Relaxed point defects in BiSbTe3 (P2/m)

Each is one defect in a periodic cell, named by the atoms that it adds and removes. Nearby atoms may have rearranged, and its site needn't be the most stable one. Unless it was free, the lattice is the bulk crystal's, which may come from another functional.

F in place of one Te atom (Bi10FSb10Te29, charge +1), loosely relaxed in r2SCAN+rVV10:
50
Lattice="-7.5208 8.677 -0.001 5.0205 4.3385 10.4199 2.5003 8.677 -10.4188" pbc="T T T"
Sb 1.278 10.855 -8.408
Bi -2.488 13.021 -8.415
Te 0.078 8.651 -6.735
Te 0.11 13.024 -6.731
Te -3.756 15.259 -6.687
Te 3.687 10.848 -6.569
Te -1.167 10.85 -3.805
Te -5.09 13.092 -3.756
Te -1.26 6.605 -3.675
Te 2.416 8.675 -3.664
Te -1.235 15.068 -3.663
Te 2.465 13.039 -3.65
Sb -6.17 10.849 -2.133
Bi -2.556 8.804 -2.015
Sb 1.238 10.838 -1.982
Bi -2.565 12.857 -2.038
Bi 5.087 12.998 -2.02
Bi -2.497 17.294 -2.015
Sb 1.216 6.545 -1.927
Sb 1.224 15.11 -1.917
F -3.712 10.855 -1.151
Te -3.746 6.559 0.009
Te -7.45 8.702 0.014
Te 0.004 8.698 -0.017
Te 3.78 10.86 0.005
Te -0.026 12.985 0.024
Te -3.748 15.139 0.03
Te 3.791 15.171 0.043
Te 0.014 17.359 0.007
Te 0.02 4.334 0.05
Sb -1.243 6.483 1.93
Sb 6.287 10.898 1.925
Bi 2.557 8.651 1.952
Bi 2.505 13.052 2.013
Sb -1.224 15.201 2.026
Bi 2.478 4.31 2.078
Bi -5.011 8.717 2.123
Sb -1.198 10.841 2.219
Te 1.274 6.437 3.719
Te 5.112 8.707 3.681
Te -2.381 8.602 3.791
Te 1.206 10.806 3.785
Te -2.416 13.038 3.769
Te 1.236 15.214 3.77
Te 3.907 6.548 6.697
Te -3.697 10.811 6.67
Te -0.06 13.002 6.674
Te -0.054 8.635 6.768
Bi 2.526 8.715 8.439
Sb -1.261 10.806 8.42

F in place of one Te atom (Bi10FSb10Te29, charge -1), relaxed in r2SCAN+rVV10:
50
Lattice="-7.5208 8.677 -0.001 5.0205 4.3385 10.4199 2.5003 8.677 -10.4188" pbc="T T T"
Bi -2.517 13.001 -8.448
Sb 1.27 10.898 -8.243
Te 0.09 13.057 -6.718
Te 0.125 8.718 -6.602
Te 3.705 10.835 -6.577
Te -3.729 15.136 -6.507
Te -1.18 6.485 -3.741
Te -1.118 10.841 -3.71
Te -1.16 15.112 -3.666
Te 2.454 8.65 -3.645
Te -5.108 12.936 -3.636
Te 2.54 13.033 -3.601
Sb -6.369 10.712 -2.07
Bi 5.176 13.013 -2.072
Bi -2.439 8.679 -2.012
Bi -2.519 12.905 -1.953
Bi -2.483 17.316 -2.031
Sb 1.236 6.446 -1.945
Sb 1.366 10.873 -1.883
Sb 1.246 15.219 -1.846
Te 0.012 4.283 0.006
Te -3.808 6.55 -0.001
Te 0.028 8.659 -0.015
Te -3.816 10.759 0.037
Te 3.886 10.856 0.033
Te 0.085 13 -0.018
Te -3.741 15.151 0.012
Te 0.006 17.384 0.013
Te 3.816 15.189 0.062
Bi -5.596 8.585 1.937
Bi 2.486 4.321 2.023
Sb -1.237 6.609 1.977
Sb -1.292 10.783 2.042
Bi 2.527 12.979 2.028
Sb -1.239 15.222 2.041
Bi 2.605 8.689 2.061
Sb 6.648 11.314 2.07
Te -2.478 8.678 3.612
Te 1.187 6.511 3.735
Te 5.112 8.575 3.684
Te -2.412 12.955 3.689
Te 1.26 10.828 3.758
Te 1.242 15.176 3.751
Te 3.752 6.562 6.603
Te -3.715 10.811 6.594
Te -0.026 13.02 6.648
Te -0.104 8.762 6.753
Sb -1.264 10.895 8.33
Bi 2.488 8.713 8.459
F -2.482 13.151 9.17

F in place of one Te atom (Bi10FSb10Te29, charge +1), relaxed in HSE06:
50
Lattice="-7.5208 8.677 -0.001 5.0205 4.3385 10.4199 2.5003 8.677 -10.4188" pbc="T T T"
Sb 1.274 10.856 -8.424
Bi -2.486 13.022 -8.432
Te 0.086 8.659 -6.785
Te 0.117 13.017 -6.785
Te -3.769 15.262 -6.732
Te 3.683 10.847 -6.628
Te -1.145 10.851 -3.755
Te -5.106 13.071 -3.705
Te -1.244 6.604 -3.625
Te 2.407 8.682 -3.615
Te 2.455 13.029 -3.605
Te -1.22 15.067 -3.616
Sb -6.169 10.838 -2.126
Bi -2.549 8.79 -2.01
Sb 1.24 10.836 -1.965
Bi -2.562 12.86 -2.03
Bi 5.086 12.992 -2.002
Bi -2.497 17.292 -1.994
Sb 1.218 6.553 -1.911
Sb 1.226 15.098 -1.907
F -3.694 10.852 -1.143
Te -3.731 6.544 0.015
Te -7.474 8.686 0.019
Te 0.019 8.681 -0.019
Te 3.785 10.861 0.015
Te -0.007 13.001 0.018
Te -3.748 15.156 0.032
Te 3.785 15.172 0.043
Te 0.015 17.358 0.008
Te 0.007 4.347 0.054
Sb -1.242 6.476 1.915
Bi 2.563 8.652 1.936
Sb 6.283 10.91 1.911
Bi 2.499 13.062 1.993
Sb -1.219 15.203 2.016
Bi 2.463 4.343 2.075
Bi -5.029 8.691 2.11
Sb -1.194 10.849 2.207
Te 5.131 8.696 3.624
Te 1.257 6.444 3.676
Te -2.378 8.627 3.734
Te 1.173 10.815 3.734
Te -2.406 13.031 3.726
Te 1.22 15.221 3.728
Te -3.677 10.81 6.721
Te -0.072 13 6.709
Te 3.931 6.538 6.752
Te -0.074 8.652 6.813
Bi 2.518 8.714 8.448
Sb -1.266 10.8 8.438

F in place of one Te atom (Bi10FSb10Te29, charge -1), relaxed in HSE06:
50
Lattice="-7.5208 8.677 -0.001 5.0205 4.3385 10.4199 2.5003 8.677 -10.4188" pbc="T T T"
Te -4.972 17.308 -10.322
Sb 1.243 10.792 -8.463
Bi -2.531 13.06 -8.37
Te 0.143 8.676 -6.783
Te 0.098 12.982 -6.797
Te -3.83 15.202 -6.749
Te 3.699 10.874 -6.575
Te -1.157 10.826 -3.793
Te -5.135 13.008 -3.755
Te -1.174 6.574 -3.662
Te -1.203 19.477 -3.671
Te 2.42 8.664 -3.612
Te 2.465 12.99 -3.583
Te -1.241 15.057 -3.617
Sb -6.096 10.821 -2.192
Bi -2.486 8.729 -2.089
Bi -2.599 12.883 -2.078
Sb 1.286 10.841 -1.964
Sb 1.149 6.611 -1.852
Bi 5.142 13.022 -1.891
Sb 1.166 14.988 -1.852
Bi -2.559 17.295 -1.918
F -3.846 10.824 -1.307
Te -3.773 6.534 0.001
Te -0.018 8.659 -0.049
Te 3.73 10.815 -0.028
Te 0.014 12.969 -0.04
Te -3.736 15.101 0.029
Te 3.818 15.182 0.008
Te -0.005 17.298 0.029
Te -0.009 4.387 0.081
Sb -1.236 6.388 1.817
Sb -2.032 10.729 1.988
Sb 6.394 10.916 1.967
Sb -1.272 15.191 1.963
Bi 2.537 8.767 2.094
Bi -4.716 9.081 2.086
Bi 2.431 12.953 2.114
Bi 2.452 4.369 2.182
Te 1.141 6.518 3.7
Te 5.114 8.591 3.651
Te -2.488 12.949 3.729
Te 1.184 15.154 3.73
Te -2.402 8.659 3.816
Te 1.35 10.844 3.832
Te -0.092 12.958 6.673
Te 3.908 6.497 6.76
Te -0.064 8.682 6.793
Sb -1.275 10.761 8.378
Bi 2.457 8.688 8.482

Si in place of one Sb atom (Bi10Sb9SiTe30, charge -1), loosely relaxed in r2SCAN+rVV10:
50
Lattice="-7.5208 8.677 -0.001 5.0205 4.3385 10.4199 2.5003 8.677 -10.4188" pbc="T T T"
Sb 1.25 10.878 -8.427
Bi -2.526 13.051 -8.38
Te 0.094 8.664 -6.743
Te 3.703 10.857 -6.66
Te 0.085 13.008 -6.749
Te -3.832 15.205 -6.66
Te -1.204 6.51 -3.769
Te -1.222 15.171 -3.772
Te -1.048 10.833 -3.661
Te -5.079 13.046 -3.686
Te 2.345 8.831 -3.604
Te 2.345 12.866 -3.597
Sb 1.242 6.541 -1.999
Bi -2.44 8.68 -2.019
Sb -6.279 10.833 -2.018
Si 1.231 10.828 -2.027
Bi -2.454 12.976 -2.031
Bi 4.99 12.971 -2.028
Sb 1.216 15.103 -2.001
Bi -2.529 17.357 -2.039
Te 0.007 4.344 -0.01
Te -3.766 6.509 -0.008
Te 3.76 6.508 -0.002
Te 0.029 8.716 -0.011
Te -3.761 10.846 -0.004
Te 3.716 10.845 -0.021
Te 0.037 12.974 -0.004
Te 3.76 15.18 -0.01
Te 0.001 17.348 -0.02
Sb -1.198 6.57 1.91
Sb 6.232 10.84 1.926
Sb -1.191 15.142 1.919
Bi 2.499 4.352 2.032
Bi -5.044 8.686 2.031
Bi 2.535 8.684 2.045
Sb -1.225 10.846 1.988
Bi 2.51 13.023 2.037
Te -2.408 8.665 3.672
Te 5.132 8.669 3.67
Te -2.408 12.999 3.672
Te 1.208 6.508 3.753
Te 1.215 10.847 3.772
Te 1.213 15.186 3.751
Te 3.795 6.495 6.65
Te -3.717 10.833 6.643
Te -0.081 8.661 6.729
Te -0.06 13.036 6.731
Bi 2.52 8.659 8.378
Sb -1.259 10.835 8.407
Te -2.492 13.015 10.391

Si in place of one Sb atom (Bi10Sb9SiTe30, charge +1), relaxed in r2SCAN+rVV10:
50
Lattice="-7.5208 8.677 -0.001 5.0205 4.3385 10.4199 2.5003 8.677 -10.4188" pbc="T T T"
Sb 1.272 10.885 -8.483
Bi -2.557 13.03 -8.425
Te 0.09 8.685 -6.764
Te 0.093 13.052 -6.789
Te 3.691 10.844 -6.682
Te -3.882 15.211 -6.678
Te -1.198 6.515 -3.785
Te -1.255 15.176 -3.783
Te -5.072 13.043 -3.709
Te -0.952 10.855 -3.563
Te 2.3 8.928 -3.534
Te 2.288 12.744 -3.512
Sb -6.265 10.862 -2.05
Bi 5.028 12.969 -2.052
Sb 1.227 6.546 -2.012
Bi -2.485 8.667 -2.028
Bi -2.473 13.015 -2.01
Sb 1.213 15.123 -2.023
Bi -2.52 17.358 -2.041
Si 1.221 10.823 -1.905
Te 0.089 8.816 -0.093
Te 3.605 10.82 -0.072
Te 0.08 12.852 -0.085
Te -0.002 17.331 -0.054
Te 0.001 4.367 -0.041
Te -3.745 6.51 -0.019
Te -3.775 10.844 -0.013
Te -3.746 15.189 0.016
Te 3.741 15.185 -0.028
Sb 6.272 10.904 1.936
Bi 2.478 4.347 2.024
Sb -1.222 6.545 1.979
Bi -5.022 8.695 2.017
Sb -1.24 10.863 2.022
Bi 2.485 13.036 2.047
Sb -1.238 15.195 2.007
Bi 2.497 8.667 2.089
Te -2.433 8.643 3.699
Te 5.132 8.627 3.673
Te -2.436 13.012 3.691
Te 1.175 6.454 3.803
Te 1.207 10.843 3.79
Te 1.256 15.206 3.779
Te 3.783 6.481 6.614
Te -3.694 10.832 6.638
Te -0.085 8.641 6.69
Te -0.053 13.055 6.699
Bi 2.517 8.648 8.344
Sb -1.245 10.817 8.379
Te -2.501 12.988 10.39

Si in place of one Sb atom (Bi10Sb9SiTe30, atomic moments summing to 0.6 μB), loosely relaxed in r2SCAN+rVV10:
50
Lattice="-7.5208 8.677 -0.001 5.0205 4.3385 10.4199 2.5003 8.677 -10.4188" pbc="T T T"
Sb 1.256 10.882 -8.439
Bi -2.537 13.044 -8.379
Te 0.093 8.674 -6.752
Te 0.092 13.025 -6.758
Te 3.701 10.853 -6.666
Te -3.849 15.209 -6.657
Te -1.201 6.514 -3.773
Te -1.234 15.176 -3.769
Te -5.07 13.044 -3.695
Te 2.339 8.858 -3.595
Te -1.011 10.847 -3.626
Te 2.33 12.811 -3.563
Si 1.237 10.803 -2.065
Sb 1.231 6.53 -2.003
Bi -2.456 8.668 -2.013
Sb -6.275 10.839 -2.028
Bi -2.466 13 -2.011
Bi 5.022 12.975 -2.027
Sb 1.206 15.108 -2.001
Bi -2.511 17.363 -2.031
Te 0.008 4.357 -0.029
Te -3.753 6.511 -0.012
Te 0.047 8.746 -0.034
Te -3.765 10.844 -0.007
Te 3.69 10.835 -0.032
Te 0.038 12.952 -0.013
Te -3.753 15.187 0.003
Te 3.752 15.186 -0.013
Te 0.007 17.339 -0.036
Sb -1.196 6.569 1.92
Sb 6.24 10.862 1.932
Sb -1.203 15.151 1.937
Bi 2.493 4.35 2.031
Bi -5.035 8.686 2.032
Sb -1.23 10.853 2.003
Bi 2.491 13.027 2.039
Bi 2.524 8.684 2.078
Te -2.414 8.654 3.678
Te 5.134 8.662 3.669
Te -2.415 13.009 3.681
Te 1.195 6.484 3.775
Te 1.212 10.847 3.789
Te 1.229 15.194 3.765
Te 3.79 6.489 6.632
Te -3.702 10.838 6.644
Te -0.081 8.645 6.711
Te -0.051 13.044 6.72
Bi 2.517 8.652 8.359
Sb -1.251 10.827 8.392
Te -2.489 13.003 10.383

Si in place of one Sb atom (Bi10Sb9SiTe30, charge +1), relaxed in HSE06:
50
Lattice="-7.5208 8.677 -0.001 5.0205 4.3385 10.4199 2.5003 8.677 -10.4188" pbc="T T T"
Sb 1.297 10.876 -8.525
Bi -2.554 13.017 -8.485
Te 0.109 8.701 -6.804
Te 0.117 13.08 -6.847
Te 3.69 10.849 -6.746
Te -3.896 15.217 -6.749
Te -1.184 6.506 -3.722
Te -5.098 13.015 -3.666
Te -1.227 15.183 -3.714
Te 2.27 8.961 -3.457
Te -0.917 10.848 -3.488
Te 2.268 12.707 -3.438
Sb -6.254 10.859 -2.06
Sb 1.213 6.556 -1.996
Bi -2.504 8.672 -2.027
Bi -2.468 13.015 -2.008
Bi 5.017 12.964 -2.034
Sb 1.212 15.112 -1.998
Bi -2.548 17.363 -2.005
Si 1.207 10.83 -1.787
Te 0.13 8.888 -0.179
Te 0.126 12.778 -0.167
Te 3.539 10.825 -0.122
Te 0.013 17.331 -0.053
Te 0.003 4.359 -0.038
Te -3.747 6.514 -0.033
Te -3.773 10.84 -0.017
Te 7.493 12.992 0.015
Te -3.742 15.187 0.01
Te 3.743 15.188 -0.012
Sb 6.325 10.934 1.948
Bi 2.47 4.349 1.985
Sb -1.239 6.515 2.002
Bi -5.001 8.712 1.975
Bi 2.502 8.672 2.04
Sb -1.247 10.862 2.023
Bi 2.511 13.037 2.035
Sb -1.272 15.21 2.035
Te 5.128 8.592 3.644
Te 1.163 6.469 3.731
Te -2.422 8.656 3.66
Te 1.194 10.845 3.73
Te -2.424 13.001 3.653
Te 1.239 15.206 3.716
Te 3.797 6.476 6.683
Te -0.099 8.657 6.749
Te -3.688 10.829 6.708
Te -0.068 13.042 6.733
Bi 2.51 8.647 8.378
Sb -1.244 10.797 8.401

Si in place of one Sb atom (Bi10Sb9SiTe30, atomic moments summing to 0.6 μB), loosely relaxed in HSE06:
50
Lattice="-7.5208 8.677 -0.001 5.0205 4.3385 10.4199 2.5003 8.677 -10.4188" pbc="T T T"
Sb 1.251 10.883 -8.453
Bi -2.527 13.037 -8.396
Te 0.099 8.673 -6.815
Te 0.109 13.036 -6.829
Te 3.686 10.854 -6.724
Te -3.859 15.2 -6.737
Te -1.183 6.511 -3.708
Te -1.212 15.175 -3.71
Te 2.322 8.874 -3.557
Te -0.977 10.839 -3.569
Te -5.083 13.039 -3.647
Te 2.299 12.784 -3.508
Sb 1.236 6.528 -1.985
Bi -2.462 8.668 -1.991
Sb -6.267 10.833 -2.013
Si 1.237 10.788 -2.039
Bi -2.467 12.997 -1.988
Bi 5.016 12.973 -2
Sb 1.211 15.107 -1.983
Bi -2.517 17.366 -2.002
Te 0.01 4.362 -0.027
Te -3.747 6.514 -0.011
Te 0.043 8.742 -0.029
Te -3.766 10.843 -0.008
Te 3.692 10.836 -0.021
Te 0.042 12.96 -0.003
Te -3.746 15.185 0.005
Te 3.749 15.186 -0.008
Te 0.011 17.337 -0.034
Sb -1.2 6.583 1.906
Sb 6.231 10.864 1.92
Sb -1.218 15.155 1.924
Bi 2.499 4.35 2.013
Bi -5.025 8.687 2.014
Sb -1.239 10.853 1.989
Bi 2.498 13.031 2.019
Bi 2.532 8.694 2.059
Te -2.405 8.661 3.636
Te 5.135 8.666 3.621
Te -2.403 13.007 3.632
Te 1.187 6.502 3.7
Te 1.194 10.862 3.724
Te 1.198 15.187 3.691
Te 3.809 6.483 6.694
Te -3.684 10.837 6.705
Te -0.092 8.646 6.752
Te -0.065 13.04 6.763
Bi 2.507 8.647 8.38
Sb -1.243 10.823 8.409
Te -2.49 13.001 10.383

Si in place of one Sb atom (Bi10Sb9SiTe30, charge -1), loosely relaxed in HSE06:
50
Lattice="-7.5208 8.677 -0.001 5.0205 4.3385 10.4199 2.5003 8.677 -10.4188" pbc="T T T"
Sb 1.244 10.881 -8.44
Bi -2.52 13.049 -8.397
Te 0.099 8.661 -6.8
Te 0.091 13.009 -6.812
Te 3.689 10.858 -6.715
Te -3.839 15.193 -6.732
Te -1.184 6.512 -3.705
Te -1.201 15.165 -3.71
Te 2.335 8.83 -3.569
Te -1.029 10.829 -3.61
Te -5.086 13.041 -3.633
Te 2.337 12.862 -3.549
Sb 1.249 6.54 -1.987
Bi -2.436 8.685 -1.999
Sb -6.279 10.828 -2.002
Si 1.235 10.821 -2.008
Bi -2.452 12.97 -2.014
Bi 4.982 12.973 -2.002
Sb 1.219 15.096 -1.987
Bi -2.534 17.356 -2.016
Te 0.004 4.349 -0.008
Te -3.761 6.509 -0.007
Te 0.017 8.698 0.001
Te -3.758 10.846 -0.007
Te 3.733 10.846 -0.005
Te 0.031 12.992 0.008
Te -3.757 15.187 -0.003
Te 3.757 15.181 -0.006
Te 0.003 17.345 -0.016
Sb -1.196 6.581 1.891
Sb 6.228 10.843 1.91
Sb -1.195 15.144 1.901
Bi 2.502 4.355 2.01
Bi -5.044 8.684 2.011
Bi 2.539 8.688 2.027
Sb -1.231 10.85 1.976
Bi 2.51 13.028 2.021
Te -2.4 8.671 3.617
Te 5.134 8.677 3.613
Te -2.402 13.001 3.624
Te 1.198 6.524 3.686
Te 1.199 10.855 3.711
Te 1.183 15.187 3.687
Te 3.812 6.489 6.709
Te -3.703 10.836 6.708
Te -0.087 8.66 6.778
Te -0.074 13.031 6.787
Bi 2.515 8.656 8.396
Sb -1.258 10.828 8.425
Te -2.491 13.013 10.388

Zr in place of one Sb atom (Bi10Sb9Te30Zr, charge +1), relaxed in r2SCAN+rVV10:
50
Lattice="-7.5208 8.677 -0.001 5.0205 4.3385 10.4199 2.5003 8.677 -10.4188" pbc="T T T"
Sb 1.276 10.86 -8.445
Bi -2.535 13.017 -8.447
Te 0.083 13.026 -6.75
Te 0.081 8.695 -6.712
Te 3.703 10.855 -6.663
Te -3.823 15.192 -6.657
Te -1.208 6.494 -3.792
Te -1.198 15.181 -3.761
Te -5.093 13.017 -3.684
Te 2.364 8.753 -3.614
Te -1.094 10.852 -3.646
Te 2.396 12.93 -3.583
Bi -2.508 8.647 -2.058
Bi 5.051 13.001 -2.061
Bi -2.506 17.338 -2.064
Sb 1.218 6.493 -2.018
Sb -6.274 10.825 -2.011
Bi -2.498 13.025 -2.024
Sb 1.254 15.178 -1.996
Zr 1.245 10.838 -1.868
Te 0.052 8.776 -0.1
Te 3.657 10.856 -0.105
Te 0.083 12.918 -0.087
Te 0.001 4.336 -0.027
Te -3.752 6.516 -0.025
Te 3.746 6.509 -0.017
Te -3.747 10.835 -0.014
Te 3.763 15.182 -0.01
Te -0.005 17.345 -0.032
Te 0.004 21.677 0
Bi 2.493 4.343 2.009
Sb -1.248 6.478 2.019
Bi -5.017 8.706 2.014
Bi 2.494 8.678 2.047
Sb -1.236 10.848 2.004
Sb -1.263 15.218 2.014
Sb 6.344 10.895 2.05
Bi 2.5 13.024 2.056
Te 5.1 8.644 3.686
Te -2.407 8.671 3.675
Te -2.415 12.984 3.673
Te 1.207 15.194 3.73
Te 1.223 6.503 3.755
Te 1.213 10.837 3.774
Te 3.825 6.493 6.64
Te -3.705 10.838 6.639
Te -0.082 8.679 6.722
Te -0.072 13.026 6.712
Bi 2.524 8.653 8.37
Sb -1.263 10.826 8.409

Zr in place of one Sb atom (Bi10Sb9Te30Zr, charge +1), loosely relaxed in HSE06:
50
Lattice="-7.5208 8.677 -0.001 5.0205 4.3385 10.4199 2.5003 8.677 -10.4188" pbc="T T T"
Sb 1.281 10.865 -8.462
Bi -2.534 13.012 -8.473
Te 0.079 8.692 -6.772
Te 0.088 13.04 -6.821
Te 3.698 10.854 -6.727
Te -3.833 15.189 -6.73
Te -1.186 6.495 -3.733
Te -1.181 15.183 -3.703
Te 2.348 8.758 -3.566
Te -1.076 10.837 -3.585
Te -5.106 13.015 -3.626
Te 2.388 12.93 -3.525
Sb 1.226 6.497 -2.002
Bi -2.511 8.652 -2.044
Sb -6.271 10.821 -1.998
Bi -2.492 13.015 -2.006
Bi 5.039 12.998 -2.042
Sb 1.255 15.17 -1.98
Bi -2.516 17.337 -2.041
Zr 1.253 10.838 -1.839
Te 0.059 8.789 -0.109
Te 3.638 10.852 -0.102
Te 0.093 12.903 -0.091
Te 0.002 4.337 -0.022
Te -3.751 6.516 -0.023
Te 3.748 6.504 -0.014
Te -3.749 10.832 -0.011
Te 3.757 15.185 -0.001
Te 0.009 17.345 -0.027
Te 0 21.682 0.007
Bi 2.494 4.345 1.987
Sb -1.244 6.484 2.01
Bi -5.011 8.712 1.99
Bi 2.491 8.679 2.024
Sb -1.239 10.85 1.993
Sb 6.343 10.901 2.036
Bi 2.499 13.028 2.036
Sb -1.265 15.223 2.001
Te 5.102 8.63 3.647
Te -2.402 8.676 3.631
Te -2.41 12.988 3.628
Te 1.218 6.515 3.691
Te 1.201 10.846 3.715
Te 1.185 15.193 3.665
Te 3.841 6.494 6.696
Te -3.689 10.838 6.699
Te -0.094 8.678 6.772
Te -0.086 13.017 6.76
Bi 2.522 8.651 8.39
Sb -1.26 10.821 8.427

Zr in place of one Sb atom (Bi10Sb9Te30Zr, atomic moments summing to 0.6 μB), relaxed in HSE06:
50
Lattice="-7.5208 8.677 -0.001 5.0205 4.3385 10.4199 2.5003 8.677 -10.4188" pbc="T T T"
Sb 1.292 10.863 -8.483
Bi -2.526 13.013 -8.497
Te 0.096 8.69 -6.778
Te 0.092 13.029 -6.819
Te 3.685 10.846 -6.734
Te -3.845 15.181 -6.727
Te -1.184 6.492 -3.733
Te -1.176 15.188 -3.693
Te 2.359 8.767 -3.557
Te -1.08 10.86 -3.592
Te -5.101 13.032 -3.615
Te 2.379 12.943 -3.543
Bi 5.041 12.992 -2.051
Sb 1.227 6.489 -1.992
Bi -2.501 8.662 -2.044
Sb -6.27 10.806 -1.976
Bi -2.51 13.031 -1.988
Sb 1.25 15.165 -1.959
Bi -2.514 17.339 -2.042
Zr 1.254 10.849 -1.835
Te 0.065 8.797 -0.109
Te 3.64 10.852 -0.097
Te 0.076 12.902 -0.081
Te 0.008 4.34 -0.032
Te -3.754 6.516 -0.031
Te 3.746 6.512 -0.017
Te -3.752 10.833 -0.007
Te 3.76 15.181 -0.009
Te 0.003 17.344 -0.034
Te -0.001 21.687 -0.001
Bi 2.496 4.342 1.977
Sb -1.256 6.477 2.013
Bi -5.012 8.705 1.978
Bi 2.488 8.68 2.019
Sb -1.243 10.852 2.004
Sb 6.353 10.905 2.041
Bi 2.507 13.021 2.026
Sb -1.263 15.23 2.007
Te 5.105 8.624 3.634
Te -2.417 8.655 3.628
Te -2.416 12.975 3.616
Te 1.201 6.503 3.692
Te 1.193 10.842 3.718
Te 1.194 15.199 3.66
Te 3.846 6.487 6.701
Te -3.676 10.84 6.697
Te -0.1 8.679 6.784
Te -0.075 13.028 6.77
Bi 2.525 8.652 8.39
Sb -1.26 10.81 8.447

Hf in place of one Sb atom (Bi10HfSb9Te30, charge +1), relaxed in r2SCAN+rVV10:
50
Lattice="-7.5208 8.677 -0.001 5.0205 4.3385 10.4199 2.5003 8.677 -10.4188" pbc="T T T"
Sb 1.28 10.86 -8.456
Bi -2.535 13.016 -8.453
Te 0.082 13.025 -6.756
Te 0.081 8.697 -6.719
Te 3.705 10.855 -6.67
Te -3.824 15.194 -6.662
Te -1.204 6.498 -3.793
Te -1.204 15.181 -3.765
Te -5.091 13.018 -3.687
Te 2.349 8.786 -3.592
Te -1.064 10.854 -3.625
Te 2.381 12.9 -3.565
Bi -2.507 8.65 -2.06
Bi 5.051 12.999 -2.066
Bi -2.507 17.338 -2.061
Sb 1.222 6.499 -2.017
Sb -6.272 10.828 -2.015
Bi -2.497 13.026 -2.023
Sb 1.25 15.172 -1.997
Hf 1.245 10.839 -1.849
Te 0.064 8.796 -0.11
Te 3.632 10.854 -0.116
Te 0.087 12.9 -0.099
Te 0.003 4.339 -0.029
Te -3.75 6.514 -0.028
Te 3.747 6.51 -0.013
Te -3.749 10.836 -0.014
Te 3.762 15.182 -0.01
Te -0.003 17.342 -0.034
Te 0.002 21.675 -0.002
Bi 2.49 4.343 2.006
Sb -1.247 6.474 2.021
Bi -5.015 8.708 2.009
Sb -1.237 10.852 2.012
Sb 6.348 10.897 2.05
Sb -1.264 15.221 2.024
Bi 2.492 8.675 2.051
Bi 2.496 13.026 2.055
Te 5.1 8.641 3.692
Te -2.41 8.668 3.677
Te -2.422 12.988 3.679
Te 1.212 15.196 3.732
Te 1.222 6.498 3.755
Te 1.213 10.837 3.776
Te 3.823 6.492 6.636
Te -3.702 10.837 6.637
Te -0.082 8.672 6.719
Te -0.07 13.027 6.708
Bi 2.526 8.652 8.366
Sb -1.26 10.821 8.406

Hf in place of one Sb atom (Bi10HfSb9Te30, charge +1), loosely relaxed in HSE06:
50
Lattice="-7.5208 8.677 -0.001 5.0205 4.3385 10.4199 2.5003 8.677 -10.4188" pbc="T T T"
Sb 1.281 10.862 -8.471
Bi -2.533 13.011 -8.481
Te 0.078 8.693 -6.778
Te 0.09 13.039 -6.826
Te 3.696 10.852 -6.731
Te -3.835 15.191 -6.73
Te -1.186 6.496 -3.729
Te -1.186 15.184 -3.703
Te 2.348 8.778 -3.556
Te -1.06 10.842 -3.572
Te -5.105 13.02 -3.628
Te 2.381 12.903 -3.518
Sb 1.227 6.506 -2.001
Bi -2.508 8.653 -2.045
Sb -6.267 10.822 -2.004
Bi -2.491 13.018 -2.007
Bi 5.041 12.994 -2.046
Sb 1.254 15.163 -1.983
Bi -2.516 17.339 -2.039
Hf 1.251 10.834 -1.822
Te 0.062 8.797 -0.11
Te 3.623 10.852 -0.11
Te 0.094 12.893 -0.096
Te 0.001 4.338 -0.025
Te -3.748 6.516 -0.027
Te 3.753 6.507 -0.014
Te -3.75 10.833 -0.014
Te 3.757 15.184 -0.007
Te 0.007 17.342 -0.031
Te -0.001 21.679 0.005
Bi 2.495 4.345 1.985
Sb -1.249 6.479 2.014
Bi -5.007 8.713 1.986
Bi 2.49 8.678 2.025
Sb -1.241 10.85 2
Sb 6.348 10.906 2.036
Bi 2.499 13.03 2.035
Sb -1.27 15.23 2.014
Te 5.102 8.634 3.649
Te -2.405 8.671 3.635
Te -2.409 12.99 3.633
Te 1.211 6.512 3.694
Te 1.2 10.848 3.718
Te 1.188 15.195 3.668
Te 3.838 6.491 6.695
Te -3.688 10.837 6.7
Te -0.094 8.673 6.77
Te -0.079 13.017 6.758
Bi 2.52 8.651 8.385
Sb -1.257 10.817 8.424

Hf in place of one Sb atom (Bi10HfSb9Te30, atomic moments summing to 0.6 μB), relaxed in HSE06:
50
Lattice="-7.5208 8.677 -0.001 5.0205 4.3385 10.4199 2.5003 8.677 -10.4188" pbc="T T T"
Sb 1.292 10.86 -8.5
Bi -2.53 13.012 -8.51
Te 0.092 8.692 -6.789
Te 3.68 10.845 -6.75
Te 0.09 13.029 -6.831
Te -3.851 15.184 -6.735
Te -1.187 6.491 -3.742
Te -1.184 15.191 -3.702
Te -1.059 10.862 -3.579
Te -5.104 13.035 -3.624
Te 2.345 8.793 -3.545
Te 2.361 12.911 -3.532
Bi -2.504 8.661 -2.054
Bi 5.036 12.986 -2.063
Sb 1.225 6.492 -1.998
Sb -6.275 10.804 -1.985
Bi -2.515 13.032 -1.999
Sb 1.243 15.161 -1.964
Bi -2.519 17.34 -2.048
Hf 1.249 10.847 -1.82
Te 0.066 8.809 -0.121
Te 3.618 10.852 -0.112
Te 0.076 12.891 -0.095
Te 0.006 4.341 -0.042
Te -3.757 6.516 -0.04
Te 3.745 6.514 -0.023
Te -3.759 10.832 -0.017
Te 3.754 15.18 -0.02
Te -0.001 17.341 -0.043
Te -0.005 21.685 -0.01
Bi 2.495 4.339 1.964
Sb -1.26 6.474 2.008
Bi -5.014 8.705 1.966
Bi 2.481 8.677 2.01
Sb -1.25 10.851 2.002
Sb 6.351 10.911 2.038
Bi 2.5 13.021 2.015
Sb -1.269 15.234 2.01
Te 5.097 8.623 3.629
Te -2.423 8.652 3.624
Te -2.424 12.974 3.613
Te 1.196 6.499 3.683
Te 1.189 10.842 3.71
Te 1.195 15.2 3.654
Te 3.838 6.483 6.69
Te -3.677 10.837 6.688
Te -0.102 8.676 6.774
Te -0.078 13.031 6.761
Bi 2.523 8.649 8.38
Sb -1.26 10.802 8.438
